Relaxed point defects in ZrLi2Mg3O6 (C2/m)

Each is one defect in a periodic cell, named by the atoms that it adds and removes. Nearby atoms may have rearranged, and its site needn't be the most stable one. Unless it was free, the lattice is the bulk crystal's, which may come from another functional.

One O vacancy (Li16Mg24O47Zr8), relaxed in HSE06:
95
Lattice="-10.3603 0 -0.0672 -6.9914 0 -9.8923 15.5404 -9.0062 0.1009" pbc="T T T"
O -9.581 -3.121 -9.908
O 0.779 -5.885 -9.841
Zr -8.642 -4.503 -8.653
Li -11.263 -2.969 -8.667
Zr -11.234 -0.001 -8.67
Zr -0.874 -9.005 -8.603
Li -3.491 -7.477 -8.612
Li 1.688 -7.477 -8.574
Li -0.902 -6.037 -8.6
Li 4.274 -6.035 -8.562
Zr -3.465 -4.503 -8.621
Li -6.086 -2.971 -8.629
Li -8.672 -1.529 -8.641
Li -3.491 -1.529 -8.612
O -2.649 -5.965 -7.361
O -7.829 -3.044 -7.388
O -2.649 -3.041 -7.361
O -10.419 -1.458 -7.405
O -5.241 -1.456 -7.37
O -12.92 -0.001 -7.397
O -7.74 0.001 -7.363
O 5.119 -7.55 -7.303
O -0.059 -7.548 -7.338
O 2.531 -5.962 -7.321
O -5.153 -4.503 -7.346
O 0.034 -4.503 -7.31
Mg -6.907 -4.503 -6.178
Mg -1.703 -4.503 -6.162
Mg -9.543 -2.98 -6.196
Mg -4.381 -2.961 -6.175
Mg -6.963 -1.517 -6.178
Mg -9.501 -0.005 -6.197
Mg 0.86 -9.001 -6.13
Mg -1.779 -7.483 -6.144
Mg 3.398 -7.489 -6.111
Mg 0.818 -6.026 -6.129
Mg 5.98 -6.045 -6.107
Mg -1.779 -1.523 -6.144
O -6.1 -2.99 -4.963
O -8.676 -1.504 -4.98
O -11.266 0 -4.997
O -6.086 0 -4.963
O 1.684 -7.502 -4.913
O 6.865 -7.519 -4.879
O -0.891 -6.016 -4.929
O 4.26 -6.016 -4.896
O 1.684 -4.503 -4.913
O -0.891 -2.99 -4.929
O -3.496 -1.488 -4.946
Mg -7.809 -2.98 -3.764
Mg -7.851 -0.005 -3.762
Mg -0.029 -7.489 -3.714
Mg 5.148 -7.483 -3.681
Mg 2.551 -6.026 -3.697
Mg 7.749 -6.045 -3.65
Mg -0.084 -4.503 -3.714
Mg 5.072 -4.503 -3.663
Mg -2.611 -2.961 -3.718
Mg -5.212 -1.523 -3.749
Mg -0.029 -1.517 -3.714
Mg 12.87 -9.001 -3.628
O -6.933 -1.458 -2.554
O -9.611 0.001 -2.597
O -4.431 -0.001 -2.563
O 8.61 -7.55 -2.455
O 3.428 -7.548 -2.487
O 0.838 -5.962 -2.504
O 6.017 -5.965 -2.464
O -1.839 -4.503 -2.546
O 3.335 -4.503 -2.515
O -4.343 -3.041 -2.531
O 0.838 -3.044 -2.504
O -1.75 -1.456 -2.523
Li 1.681 -7.477 -1.251
Li -6.089 -2.969 -1.292
Li -0.905 -2.971 -1.263
Li -3.5 -1.529 -1.28
Li 1.681 -1.529 -1.251
Zr -6.117 -0.001 -1.289
Zr 14.603 -9.005 -1.155
Li 6.86 -7.477 -1.213
Li 4.271 -6.037 -1.225
Li 9.455 -6.035 -1.196
Zr 1.651 -4.503 -1.239
Zr 6.833 -4.503 -1.204
O -7.77 0 -0.05
O 5.18 -7.623 0.034
O 2.59 -5.885 0.016
O 0 -4.503 0
O 5.18 -4.503 0.034
O 2.59 -3.121 0.016
O -5.18 -1.383 -0.034
O 0 -1.381 0
O -2.59 0 -0.017
O 10.36 -7.625 0.067
